Relaxed structures from a DFT study of Te on Si's site at the quadruple Shockley stacking fault (4,4) on (0001) in SiC (P63mc)

They can include metastable forms and reference structures, such as a clean host or a free molecule. Learned potentials proposed many of the starting structures, and made any amorphous part.

A guest at one site (C144Si143Te), relaxed in r2SCAN:
288
Lattice="9.233 -5.3307 0 0 10.6614 0 0 0 30.2151" pbc="T T T"
Si 7.709 -2.668 0
Si 7.71 2.656 -0.001
Si 0.009 5.319 0
Si 4.632 7.986 -0.001
C 3.021 -0.277 1.753
C 4.828 2.852 1.753
C 7.72 -2.661 1.899
C 6.157 -0.001 1.877
C 1.553 2.657 1.903
C 7.733 2.655 1.895
C 0.009 5.306 1.899
C 3.09 5.33 1.891
C 6.195 5.364 1.895
C 1.53 7.944 1.895
C 4.644 7.967 1.895
C 0.006 10.65 1.891
Si 6.184 -3.546 2.528
Si 4.633 -0.92 2.522
Si 7.698 -0.891 2.523
Si 0.009 1.758 2.539
Si 6.191 1.778 2.522
Si 1.56 4.444 2.539
Si 7.702 4.435 2.524
Si 4.656 4.517 2.515
Si 0.007 7.078 2.528
Si 3.087 7.104 2.524
Si 1.494 9.701 2.515
Te 3.356 1.615 2.651
C 6.147 -3.546 4.417
C 9.213 -3.55 4.427
C 1.528 -0.879 4.415
C 4.594 -0.888 4.42
C 7.68 -0.88 4.416
C 6.144 1.796 4.42
C 9.222 1.78 4.417
C 4.603 4.447 4.415
C 7.685 4.448 4.416
C 1.525 4.457 4.427
C 3.068 7.112 4.416
C 2.984 1.831 4.722
Si 6.14 -1.771 5.054
Si 9.22 -1.77 5.059
Si 1.47 0.883 5.129
Si 4.613 0.89 5.075
Si 7.681 0.898 5.054
Si 3.048 3.616 5.129
Si 6.146 3.564 5.058
Si 9.219 3.554 5.053
Si 1.525 6.233 5.054
Si 4.609 6.231 5.053
Si 7.675 6.224 5.054
Si 3.064 8.887 5.058
C 6.144 -1.769 6.949
C 7.681 0.894 6.949
C 9.218 3.556 6.948
C 1.525 6.23 6.949
C 4.607 6.231 6.948
C 7.678 6.225 6.949
C 3.063 -1.768 6.953
C 9.225 -1.772 6.954
C 1.502 0.876 7.002
C 4.612 0.891 6.972
C 3.07 3.592 7.002
C 6.14 3.562 6.953
Si 6.143 -3.544 7.575
Si 9.21 -3.549 7.595
Si 4.606 -0.882 7.583
Si 7.683 -0.882 7.576
Si 3.063 1.785 7.58
Si 6.145 1.783 7.583
Si 9.219 1.783 7.575
Si 7.681 4.448 7.576
Si 1.523 4.46 7.595
Si 4.613 4.462 7.597
Si 3.066 7.116 7.576
Si 1.52 9.767 7.597
C 6.146 -3.547 9.464
C 9.218 -3.546 9.476
C 4.606 -0.886 9.469
C 7.683 -0.882 9.464
C 3.067 1.783 9.47
C 6.148 1.784 9.469
C 9.222 1.782 9.464
C 7.686 4.449 9.464
C 1.524 4.451 9.476
C 4.614 4.452 9.478
C 3.068 7.111 9.464
C 1.529 9.77 9.478
Si 9.224 -5.326 10.095
Si 7.682 -2.657 10.096
Si 3.068 0.004 10.094
Si 6.145 0.006 10.092
Si 9.22 0.007 10.096
Si 1.528 2.672 10.096
Si 4.608 2.671 10.094
Si 7.686 2.672 10.093
Si 3.069 5.337 10.095
Si 6.15 5.339 10.097
Si 1.529 7.996 10.097
Si 4.607 8 10.092
C 9.226 -5.327 11.981
C 7.685 -2.66 11.981
C 3.07 0.004 11.98
C 6.148 0.004 11.979
C 9.224 0.005 11.981
C 1.531 2.67 11.981
C 4.61 2.67 11.98
C 7.688 2.67 11.979
C 3.071 5.335 11.981
C 6.151 5.337 11.982
C 1.531 7.997 11.982
C 4.609 7.999 11.979
Si 7.688 -4.437 12.606
Si 3.071 -1.774 12.604
Si 6.147 -1.772 12.605
Si 9.225 -1.772 12.605
Si 1.532 0.892 12.605
Si 4.609 0.893 12.604
Si 7.686 0.893 12.605
Si 3.071 3.558 12.605
Si 6.149 3.558 12.604
Si 9.227 3.557 12.605
Si 1.531 6.222 12.606
Si 4.61 6.223 12.605
C 7.69 -4.439 14.491
C 3.073 -1.775 14.49
C 6.15 -1.774 14.49
C 9.228 -1.774 14.491
C 1.534 0.891 14.49
C 4.612 0.891 14.49
C 7.689 0.892 14.49
C 3.073 3.556 14.49
C 6.151 3.557 14.49
C 9.229 3.556 14.49
C 1.534 6.221 14.491
C 4.612 6.222 14.49
Si 6.151 -3.551 15.12
Si 9.229 -3.551 15.12
Si 1.535 -0.886 15.12
Si 4.612 -0.886 15.12
Si 7.69 -0.886 15.12
Si 3.074 1.779 15.12
Si 6.151 1.779 15.12
Si 9.229 1.779 15.12
Si 1.535 4.444 15.12
Si 4.612 4.445 15.12
Si 7.69 4.445 15.12
Si 3.073 7.11 15.12
C 6.153 -3.553 17.011
C 9.231 -3.553 17.011
C 1.537 -0.888 17.011
C 4.614 -0.887 17.011
C 7.692 -0.887 17.011
C 3.076 1.778 17.011
C 6.153 1.778 17.011
C 9.231 1.778 17.011
C 1.537 4.443 17.011
C 4.615 4.443 17.011
C 7.692 4.443 17.011
C 3.076 7.109 17.011
Si 7.693 -4.442 17.634
Si 3.076 -1.776 17.634
Si 6.154 -1.776 17.634
Si 9.232 -1.776 17.634
Si 1.537 0.889 17.634
Si 4.615 0.889 17.634
Si 7.693 0.889 17.634
Si 3.076 3.554 17.634
Si 6.154 3.554 17.634
Si 9.231 3.555 17.634
Si 1.537 6.22 17.634
Si 4.615 6.22 17.634
C 7.695 -4.443 19.519
C 3.078 -1.777 19.519
C 6.156 -1.778 19.519
C 1.54 0.888 19.52
C 4.617 0.888 19.52
C 7.695 0.888 19.519
C 0.001 3.553 19.519
C 3.078 3.553 19.52
C 6.156 3.553 19.519
C 1.54 6.219 19.519
C 4.617 6.218 19.519
C 0.001 8.884 19.519
Si 4.618 -2.666 20.144
Si 7.696 -2.666 20.144
Si 0.001 -0.001 20.144
Si 3.079 -0.001 20.145
Si 6.157 -0.001 20.145
Si 1.54 2.664 20.145
Si 4.618 2.664 20.145
Si 7.695 2.664 20.144
Si 0.001 5.33 20.144
Si 3.079 5.33 20.144
Si 6.156 5.33 20.144
Si 1.54 7.995 20.144
C 4.62 -2.668 22.03
C 7.698 -2.668 22.03
C 0.003 -0.002 22.03
C 3.081 -0.002 22.031
C 6.159 -0.003 22.031
C 1.542 2.663 22.031
C 4.62 2.663 22.031
C 7.698 2.663 22.03
C 0.004 5.328 22.03
C 3.08 5.328 22.03
C 6.158 5.328 22.03
C 1.542 7.994 22.03
Si 6.16 -3.557 22.654
Si 1.542 -0.891 22.655
Si 4.62 -0.891 22.655
Si 7.699 -0.892 22.654
Si 0.004 1.775 22.656
Si 3.081 1.774 22.655
Si 6.159 1.774 22.655
Si 1.542 4.44 22.656
Si 4.62 4.44 22.655
Si 7.697 4.44 22.654
Si 0.004 7.104 22.654
Si 3.08 7.105 22.654
C 6.164 -3.558 24.538
C 4.623 -0.893 24.541
C 7.702 -0.893 24.539
C 0.006 1.773 24.543
C 3.083 1.773 24.541
C 6.162 1.773 24.541
C 1.544 4.438 24.543
C 4.621 4.44 24.541
C 7.699 4.44 24.538
C 0.007 7.102 24.538
C 3.082 7.104 24.538
C 1.543 9.769 24.541
Si 7.701 -4.447 25.173
Si 6.164 -1.782 25.168
Si 1.545 0.885 25.171
Si 4.623 0.884 25.169
Si 7.703 0.882 25.168
Si 0.007 3.549 25.174
Si 3.083 3.549 25.171
Si 6.162 3.551 25.168
Si 1.546 6.214 25.173
Si 4.623 6.221 25.166
Si 0.002 8.877 25.166
Si 3.083 8.88 25.168
C 7.704 -4.448 27.067
C 6.169 -1.784 27.057
C 1.547 0.883 27.064
C 4.626 0.882 27.06
C 7.707 0.879 27.057
C 0.01 3.548 27.068
C 3.086 3.548 27.064
C 9.231 3.541 27.053
C 6.161 3.551 27.059
C 1.549 6.212 27.067
C 4.626 6.227 27.053
C 3.083 8.88 27.059
Si 6.167 -3.556 27.688
Si 4.631 -0.899 27.674
Si 7.704 -0.895 27.688
Si 0.01 1.771 27.693
Si 3.089 1.77 27.687
Si 6.171 1.769 27.674
Si 1.548 4.435 27.693
Si 7.7 4.434 27.689
Si 4.624 4.454 27.667
Si 0.008 7.098 27.688
Si 3.087 7.106 27.689
Si 1.532 9.76 27.667
C 4.625 4.468 29.538
C 1.521 9.752 29.538
C 6.173 -3.556 29.576
C 4.638 -0.907 29.553
C 7.706 -0.896 29.577
C 0.016 1.771 29.585
C 3.105 1.761 29.588
C 6.181 1.767 29.553
C 1.551 4.431 29.585
C 7.7 4.434 29.579
C 0.01 7.093 29.576
C 3.088 7.106 29.579
Si 3.073 -0.061 30.138
Si 4.667 2.699 30.138
Si 6.164 -0.005 30.198
Si 1.563 2.651 30.209
Si 3.089 5.329 30.206
Si 6.168 5.332 30.209
Si 1.543 7.984 30.209
Si 0.006 10.652 30.206

A guest at one site (C144Si143Te), relaxed in r2SCAN:
288
Lattice="9.233 -5.3307 0 0 10.6614 0 0 0 30.2151" pbc="T T T"
Si 7.677 -2.674 -0.002
Si 7.679 2.663 -0.001
Si 6.145 5.319 -0.001
Si 1.523 7.986 -0.002
C 3.134 -0.278 1.752
C 1.326 2.853 1.752
C 7.654 -2.676 1.894
C 6.149 -0.012 1.89
C 9.192 0.033 1.894
C 4.602 2.657 1.902
C 7.667 2.669 1.897
C 3.064 5.33 1.89
C 6.146 5.305 1.897
C 9.231 5.329 1.876
C 4.624 7.944 1.894
C 1.51 7.966 1.894
Si 9.196 -3.553 2.521
Si 4.661 -0.961 2.514
Si 7.686 -0.895 2.523
Si 6.146 1.757 2.538
Si 9.203 1.785 2.527
Si 4.595 4.444 2.538
Si 7.69 4.44 2.522
Si 1.498 4.517 2.514
Si 3.068 7.103 2.523
Si 6.147 7.078 2.527
Si 1.521 9.74 2.521
Te 2.8 1.617 2.649
C 6.166 -3.551 4.416
C 1.561 -0.888 4.418
C 4.627 -0.88 4.414
C 7.703 -0.883 4.415
C 0.012 1.796 4.418
C 6.175 1.78 4.426
C 1.552 4.447 4.414
C 4.629 4.457 4.426
C 7.708 4.45 4.415
C 0.008 7.115 4.416
C 3.087 7.112 4.415
C 3.17 1.83 4.72
Si 7.707 -4.433 5.053
Si 3.091 -1.775 5.056
Si 6.17 -1.777 5.052
Si 1.542 0.89 5.075
Si 4.685 0.882 5.127
Si 7.712 0.893 5.053
Si 0.008 3.564 5.056
Si 3.107 3.616 5.127
Si 6.168 3.561 5.057
Si 1.546 6.231 5.052
Si 4.63 6.232 5.053
Si 0.015 8.89 5.053
C 7.707 -4.437 6.947
C 6.17 -1.775 6.947
C 7.71 0.894 6.948
C 1.548 6.231 6.947
C 4.63 6.23 6.948
C 0.011 8.892 6.947
C 3.092 -1.768 6.952
C 1.543 0.89 6.971
C 4.653 0.875 7
C 0.015 3.562 6.952
C 3.085 3.592 7
C 6.163 3.558 6.953
Si 6.169 -3.549 7.574
Si 1.549 -0.883 7.582
Si 4.635 -0.895 7.596
Si 7.707 -0.883 7.575
Si 0.01 1.783 7.582
Si 3.092 1.785 7.579
Si 6.178 1.782 7.594
Si 7.705 4.449 7.575
Si 1.542 4.461 7.596
Si 4.632 4.459 7.594
Si 0.012 7.117 7.574
Si 3.089 7.115 7.575
C 6.166 -3.549 9.463
C 1.549 -0.886 9.467
C 4.626 -0.891 9.476
C 7.702 -0.882 9.463
C 0.007 1.784 9.467
C 3.088 1.783 9.469
C 6.17 1.785 9.475
C 7.705 4.448 9.463
C 1.541 4.452 9.476
C 4.631 4.451 9.475
C 0.009 7.114 9.463
C 3.087 7.111 9.463
Si 4.626 -2.665 10.095
Si 7.702 -2.659 10.091
Si 0.01 0.006 10.09
Si 3.087 0.004 10.093
Si 6.164 0.004 10.094
Si 1.547 2.671 10.093
Si 4.627 2.671 10.095
Si 7.706 2.673 10.095
Si 0.005 5.338 10.095
Si 3.086 5.336 10.094
Si 6.168 5.337 10.095
Si 1.548 8 10.091
C 4.624 -2.665 11.981
C 7.7 -2.661 11.978
C 0.007 0.004 11.978
C 3.085 0.003 11.979
C 6.162 0.004 11.98
C 1.545 2.669 11.979
C 4.624 2.67 11.98
C 7.703 2.67 11.98
C 0.004 5.336 11.981
C 3.085 5.335 11.98
C 6.164 5.335 11.98
C 1.546 7.999 11.978
Si 7.702 -4.438 12.604
Si 3.084 -1.774 12.603
Si 6.161 -1.774 12.604
Si 1.546 0.892 12.603
Si 4.623 0.892 12.604
Si 7.7 0.893 12.605
Si 0.006 3.558 12.603
Si 3.084 3.557 12.604
Si 6.163 3.558 12.604
Si 1.545 6.223 12.604
Si 4.624 6.221 12.605
Si 0.008 8.889 12.604
C 7.699 -4.44 14.489
C 3.082 -1.775 14.489
C 6.159 -1.775 14.489
C 1.543 0.891 14.489
C 4.621 0.891 14.489
C 7.698 0.891 14.49
C 0.004 3.556 14.489
C 3.082 3.556 14.489
C 6.16 3.556 14.489
C 1.543 6.221 14.489
C 4.621 6.221 14.49
C 0.005 8.887 14.489
Si 6.159 -3.552 15.119
Si 1.543 -0.886 15.119
Si 4.62 -0.887 15.119
Si 7.698 -0.886 15.119
Si 0.004 1.779 15.119
Si 3.081 1.779 15.119
Si 6.159 1.779 15.119
Si 1.543 4.444 15.119
Si 4.62 4.444 15.119
Si 7.698 4.445 15.119
Si 0.004 7.11 15.119
Si 3.082 7.109 15.119
C 6.157 -3.553 17.01
C 1.54 -0.888 17.01
C 4.618 -0.888 17.01
C 7.696 -0.888 17.01
C 0.002 1.778 17.01
C 3.079 1.777 17.01
C 6.157 1.778 17.01
C 1.54 4.443 17.01
C 4.618 4.443 17.01
C 7.696 4.443 17.01
C 0.001 7.108 17.01
C 3.079 7.108 17.01
Si 7.695 -4.442 17.633
Si 3.079 -1.776 17.633
Si 6.156 -1.776 17.632
Si 1.54 0.889 17.633
Si 4.617 0.889 17.633
Si 7.695 0.889 17.632
Si 0.001 3.554 17.633
Si 3.079 3.554 17.633
Si 6.156 3.554 17.633
Si 1.54 6.22 17.632
Si 4.618 6.22 17.632
Si 0.001 8.885 17.633
C 6.154 -1.778 19.518
C 9.232 -1.778 19.518
C 1.538 0.887 19.519
C 4.615 0.888 19.518
C 7.693 0.887 19.518
C 3.076 3.553 19.518
C 6.154 3.553 19.518
C 9.232 3.553 19.518
C 1.538 6.218 19.518
C 4.615 6.218 19.518
C 7.693 6.218 19.518
C 3.076 8.884 19.518
Si 7.692 -2.666 20.143
Si 3.076 -0.001 20.144
Si 6.154 -0.001 20.143
Si 9.232 -0.001 20.143
Si 1.537 2.664 20.144
Si 4.615 2.664 20.144
Si 7.692 2.664 20.143
Si 3.076 5.329 20.143
Si 6.153 5.329 20.143
Si 9.231 5.329 20.143
Si 1.537 7.995 20.143
Si 4.615 7.995 20.143
C 7.69 -2.668 22.029
C 3.074 -0.003 22.03
C 6.152 -0.002 22.029
C 9.23 -0.003 22.028
C 1.535 2.663 22.03
C 4.613 2.663 22.03
C 7.69 2.663 22.029
C 3.074 5.328 22.029
C 6.151 5.328 22.029
C 9.229 5.328 22.03
C 1.535 7.993 22.029
C 4.613 7.994 22.028
Si 9.228 -3.557 22.654
Si 4.613 -0.891 22.654
Si 7.69 -0.89 22.653
Si 3.073 1.774 22.654
Si 6.151 1.774 22.655
Si 9.228 1.774 22.652
Si 1.535 4.44 22.654
Si 4.612 4.44 22.655
Si 7.689 4.439 22.653
Si 3.074 7.105 22.653
Si 6.15 7.104 22.652
Si 1.534 9.77 22.654
C 9.226 -3.558 24.54
C 4.612 -0.892 24.54
C 7.689 -0.891 24.537
C 3.071 1.773 24.54
C 6.149 1.773 24.542
C 9.224 1.773 24.537
C 1.533 4.44 24.54
C 4.61 4.438 24.542
C 7.686 4.437 24.538
C 3.073 7.104 24.537
C 6.148 7.101 24.537
C 1.532 9.768 24.54
Si 6.153 -1.784 25.165
Si 9.226 -1.78 25.167
Si 1.532 0.884 25.168
Si 4.61 0.885 25.17
Si 7.686 0.884 25.172
Si 3.072 3.549 25.17
Si 6.148 3.549 25.173
Si 9.223 3.549 25.167
Si 1.531 6.221 25.165
Si 4.609 6.214 25.172
Si 7.685 6.213 25.167
Si 3.072 8.879 25.167
C 6.157 -1.79 27.052
C 9.226 -1.78 27.058
C 1.528 0.882 27.059
C 4.608 0.883 27.063
C 7.683 0.882 27.066
C 3.069 3.548 27.063
C 6.145 3.547 27.067
C 9.218 3.547 27.056
C 1.529 6.227 27.052
C 4.606 6.212 27.066
C 7.681 6.21 27.056
C 3.072 8.88 27.058
Si 9.216 -3.562 27.673
Si 4.623 -0.901 27.666
Si 7.688 -0.896 27.688
Si 3.065 1.77 27.686
Si 6.144 1.771 27.692
Si 9.221 1.774 27.687
Si 4.606 4.435 27.692
Si 7.683 4.436 27.687
Si 1.531 4.454 27.666
Si 3.068 7.106 27.688
Si 6.147 7.098 27.687
Si 1.524 9.762 27.673
C 4.634 -0.909 29.537
C 1.53 4.468 29.537
C 9.206 -3.564 29.552
C 7.687 -0.897 29.578
C 3.05 1.761 29.588
C 6.139 1.771 29.584
C 9.215 1.775 29.575
C 4.603 4.431 29.584
C 7.682 4.435 29.576
C 3.067 7.106 29.578
C 6.144 7.093 29.575
C 1.517 9.755 29.552
Si 3.082 -0.062 30.138
Si 1.488 2.699 30.137
Si 6.148 -0.01 30.205
Si 9.22 0.001 30.208
Si 4.592 2.651 30.207
Si 3.066 5.329 30.205
Si 9.224 5.325 30.197
Si 4.611 7.984 30.208

A guest at one site (C144Si143Te), relaxed in r2SCAN:
288
Lattice="9.233 -5.3307 0 0 10.6614 0 0 0 30.2151" pbc="T T T"
Si 4.62 -2.664 0.005
Si 3.087 -0.002 -0.002
Si 6.154 0.026 0.004
Si 1.541 2.675 -0.002
Si 7.705 2.669 0.016
Si 0.002 5.333 0.005
Si 3.099 5.316 0.004
Si 6.164 5.338 0.016
Te 0.313 0.181 0.108
C 7.684 -2.667 1.897
C 3.06 -0.021 1.905
C 6.143 -0.002 1.905
C 9.223 -0.002 1.904
C 1.512 2.66 1.905
C 4.602 2.657 1.899
C 7.682 2.659 1.916
C 3.069 5.321 1.905
C 6.144 5.324 1.916
C 1.532 7.988 1.897
C 4.61 7.989 1.904
C 9.173 5.296 2.171
Si 4.608 -0.898 2.533
Si 7.683 -0.887 2.531
Si 3.058 1.766 2.522
Si 6.138 1.768 2.533
Si 9.224 1.771 2.534
Si 1.526 4.44 2.533
Si 4.6 4.432 2.533
Si 3.073 7.098 2.531
Si 6.146 7.103 2.534
Si 9.209 -3.526 2.604
Si 7.629 4.405 2.606
Si 1.551 9.739 2.604
C 4.606 -0.898 4.425
C 7.683 -0.892 4.423
C 3.061 1.768 4.417
C 6.138 1.769 4.425
C 9.222 1.772 4.425
C 1.525 4.439 4.425
C 4.601 4.432 4.425
C 3.069 7.1 4.423
C 6.145 7.101 4.425
C 9.216 -3.546 4.467
C 7.656 4.421 4.477
C 1.537 9.755 4.467
Si 6.146 -1.783 5.057
Si 9.22 -1.769 5.075
Si 1.53 0.884 5.071
Si 4.602 0.879 5.054
Si 7.68 0.884 5.056
Si 3.062 3.546 5.054
Si 6.126 3.537 5.083
Si 9.214 3.541 5.077
Si 1.529 6.214 5.057
Si 4.605 6.209 5.056
Si 7.673 6.21 5.077
Si 3.078 8.87 5.075
C 4.604 0.881 6.949
C 3.064 3.547 6.949
C 6.147 -1.783 6.951
C 9.222 -1.776 6.961
C 1.529 0.883 6.959
C 7.682 0.884 6.95
C 6.135 3.542 6.968
C 9.221 3.546 6.963
C 1.529 6.215 6.951
C 4.607 6.211 6.95
C 7.681 6.213 6.963
C 3.073 8.875 6.961
Si 9.222 -3.557 7.581
Si 4.609 -0.895 7.579
Si 7.683 -0.891 7.58
Si 3.068 1.772 7.578
Si 6.142 1.768 7.581
Si 9.223 1.77 7.58
Si 1.53 4.439 7.579
Si 4.601 4.435 7.581
Si 7.679 4.434 7.583
Si 3.069 7.099 7.58
Si 6.144 7.103 7.58
Si 1.53 9.765 7.581
C 9.225 -3.557 9.465
C 4.61 -0.892 9.464
C 7.685 -0.892 9.465
C 3.071 1.773 9.463
C 6.147 1.77 9.466
C 9.225 1.771 9.464
C 1.532 4.439 9.464
C 4.606 4.439 9.466
C 7.685 4.437 9.466
C 3.07 7.102 9.465
C 6.146 7.104 9.464
C 1.532 9.769 9.465
Si 7.686 -2.669 10.09
Si 3.071 -0.004 10.09
Si 6.148 -0.004 10.093
Si 9.226 -0.004 10.091
Si 1.532 2.662 10.09
Si 4.609 2.661 10.09
Si 7.687 2.66 10.091
Si 3.07 5.327 10.093
Si 6.147 5.327 10.091
Si 9.226 5.327 10.09
Si 1.532 7.991 10.09
Si 4.609 7.992 10.091
C 7.689 -2.668 11.976
C 3.073 -0.002 11.975
C 6.151 -0.003 11.977
C 9.228 -0.003 11.976
C 1.535 2.663 11.975
C 4.612 2.663 11.976
C 7.69 2.662 11.976
C 3.073 5.328 11.977
C 6.15 5.328 11.976
C 9.228 5.328 11.976
C 1.534 7.993 11.976
C 4.612 7.994 11.976
Si 6.151 -1.779 12.601
Si 9.229 -1.779 12.601
Si 1.535 0.886 12.6
Si 4.612 0.886 12.601
Si 7.69 0.886 12.601
Si 3.074 3.552 12.601
Si 6.151 3.552 12.601
Si 9.229 3.552 12.601
Si 1.535 6.217 12.601
Si 4.612 6.217 12.601
Si 7.69 6.217 12.601
Si 3.073 8.883 12.601
C 6.154 -1.778 14.486
C 9.232 -1.778 14.486
C 1.538 0.888 14.485
C 4.615 0.888 14.486
C 7.693 0.888 14.486
C 3.076 3.553 14.486
C 6.154 3.553 14.486
C 9.232 3.553 14.485
C 1.537 6.219 14.486
C 4.615 6.219 14.486
C 7.693 6.219 14.485
C 3.076 8.884 14.486
Si 6.155 -3.554 15.116
Si 1.538 -0.889 15.116
Si 4.616 -0.889 15.116
Si 7.694 -0.889 15.116
Si -0.001 1.777 15.116
Si 3.077 1.777 15.116
Si 6.155 1.777 15.116
Si 1.538 4.442 15.116
Si 4.616 4.442 15.116
Si 7.693 4.442 15.116
Si -0.001 7.108 15.116
Si 3.077 7.108 15.116
C 6.158 -3.552 17.006
C 1.541 -0.887 17.006
C 4.619 -0.887 17.006
C 7.697 -0.887 17.006
C 0.002 1.778 17.006
C 3.08 1.778 17.006
C 6.158 1.779 17.006
C 1.541 4.444 17.006
C 4.619 4.444 17.006
C 7.696 4.444 17.007
C 0.003 7.109 17.006
C 3.08 7.109 17.006
Si 7.697 -4.44 17.63
Si 3.08 -1.775 17.63
Si 6.158 -1.775 17.63
Si 1.541 0.89 17.63
Si 4.619 0.891 17.63
Si 7.697 0.891 17.629
Si 0.003 3.555 17.63
Si 3.08 3.555 17.63
Si 6.158 3.556 17.63
Si 1.542 6.221 17.63
Si 4.62 6.221 17.629
Si 0.003 8.886 17.63
C 7.7 -4.439 19.515
C 3.083 -1.773 19.515
C 6.161 -1.773 19.514
C 1.544 0.892 19.515
C 4.622 0.892 19.514
C 7.7 0.892 19.513
C 0.006 3.557 19.515
C 3.083 3.557 19.514
C 6.161 3.557 19.516
C 1.545 6.223 19.514
C 4.623 6.223 19.513
C 0.006 8.888 19.515
Si 4.623 -2.661 20.14
Si 7.7 -2.661 20.141
Si 0.006 0.004 20.141
Si 3.084 0.004 20.141
Si 6.162 0.005 20.138
Si 1.545 2.669 20.141
Si 4.622 2.669 20.142
Si 7.7 2.669 20.141
Si 0.006 5.335 20.14
Si 3.085 5.334 20.138
Si 6.161 5.335 20.141
Si 1.545 8 20.141
C 4.625 -2.659 22.024
C 7.702 -2.659 22.027
C 0.009 0.005 22.028
C 3.087 0.006 22.027
C 6.165 0.008 22.022
C 1.548 2.671 22.027
C 4.625 2.67 22.029
C 7.703 2.67 22.027
C 0.009 5.336 22.024
C 3.089 5.335 22.022
C 6.163 5.336 22.027
C 1.548 8 22.027
Si 4.63 -0.881 22.647
Si 7.701 -0.88 22.648
Si 7.702 4.447 22.65
Si 1.552 4.45 22.647
Si 3.088 7.11 22.648
Si 6.163 -3.547 22.651
Si 1.549 -0.884 22.652
Si 0.009 1.783 22.652
Si 3.087 1.782 22.654
Si 6.164 1.783 22.654
Si 4.626 4.447 22.654
Si 0.009 7.111 22.651
C 6.164 -3.546 24.537
C 1.553 -0.885 24.539
C 4.636 -0.879 24.529
C 7.702 -0.876 24.531
C 0.01 1.788 24.539
C 3.089 1.784 24.542
C 6.166 1.785 24.541
C 4.628 4.447 24.541
C 7.704 4.448 24.534
C 1.557 4.455 24.529
C 0.01 7.112 24.537
C 3.092 7.108 24.531
Si 3.107 -1.777 25.149
Si 0.014 3.58 25.149
Si 7.7 -4.437 25.161
Si 6.17 -1.77 25.17
Si 1.55 0.895 25.168
Si 4.629 0.894 25.173
Si 7.703 0.897 25.173
Si 3.089 3.562 25.173
Si 6.167 3.561 25.174
Si 1.552 6.229 25.17
Si 4.629 6.223 25.173
Si 0.007 8.887 25.161
C 3.127 -1.786 27.024
C 0.016 3.601 27.024
C 7.697 -4.435 27.051
C 6.175 -1.77 27.066
C 1.541 0.89 27.068
C 4.629 0.894 27.067
C 7.702 0.902 27.066
C 3.089 3.562 27.067
C 6.171 3.563 27.071
C 1.554 6.233 27.066
C 4.632 6.219 27.066
C 0.007 8.884 27.051
Si 9.217 -3.499 27.609
Si 1.578 9.732 27.609
Si 6.166 -3.547 27.694
Si 4.637 -0.884 27.692
Si 7.706 -0.871 27.691
Si 3.088 1.783 27.689
Si 6.165 1.788 27.698
Si 4.631 4.446 27.698
Si 1.553 4.458 27.692
Si 7.715 4.455 27.686
Si 0.011 7.114 27.694
Si 3.098 7.109 27.691
C 9.144 -3.289 29.432
C 1.723 9.564 29.432
C 6.151 -3.549 29.588
C 4.641 -0.885 29.586
C 7.68 -0.835 29.586
C 3.084 1.781 29.569
C 6.161 1.796 29.589
C 4.635 4.438 29.589
C 7.695 4.443 29.582
C 1.554 4.462 29.586
C 0.002 7.102 29.588
C 3.117 7.069 29.586
Si 7.637 -2.593 30.202
Si 4.62 2.668 30.212
Si 1.573 7.911 30.202
